Relaxed structures: Fm-3m SrSe(100) on Fm-3m SrS(100)

1 cell of SrSe(100) on 1 of SrS(100), with [01-1] along [011]; the film is strained by −3.6% and −3.6% in the plane and +1.1% along its normal. The learned potential PET-MAD placed the film on the substrate, for up to three pairs of terminations. DFT then relaxed up to 6 Å on each side of the interface, with the rest of the substrate held and the rest of the film rigid, and the same atoms of each slab alone.

The interface (6 S, 6 Se and 12 Sr atoms), relaxed in r2SCAN+rVV10:
24
Lattice="4.2603 0 0 0 4.2603 0 0 0 48" pbc="T T F"
S 0.004 0.003 7.055
Sr 2.134 2.133 7.101
Sr 0.005 0.004 10.043
S 2.133 2.134 10.058
S 0 0 13.065
Sr 2.13 2.13 13.065
Sr 0 0 16.077
S 2.13 2.13 16.077
Sr 2.135 2.124 19.084
S 0.002 4.255 19.089
S 2.13 2.12 22.101
Sr 0.001 4.247 22.075
Sr 2.135 2.111 25.148
Se 0.004 4.244 25.183
Se 2.138 2.107 28.311
Sr 0.008 4.236 28.317
Sr 2.139 2.1 31.46
Se 0.009 4.231 31.46
Se 2.139 2.1 34.62
Sr 0.009 4.231 34.62
Sr 2.141 2.104 37.785
Se 0.011 4.235 37.758
Se 2.142 2.106 40.945
Sr 0.012 4.236 40.858

The strained slab of Fm-3m SrSe(100) alone (6 Se and 6 Sr atoms), relaxed in r2SCAN+rVV10:
12
Lattice="4.2603 0 0 0 4.2603 0 0 0 30.24" pbc="T T F"
Se 0.012 4.234 7.218
Sr 2.142 2.104 7.303
Se 2.139 2.102 10.401
Sr 0.009 4.232 10.373
Sr 2.139 2.1 13.537
Se 0.009 4.231 13.537
Se 2.139 2.1 16.697
Sr 0.009 4.231 16.697
Se 0.011 4.235 19.836
Sr 2.141 2.104 19.862
Sr 0.012 4.236 22.935
Se 2.142 2.106 23.022
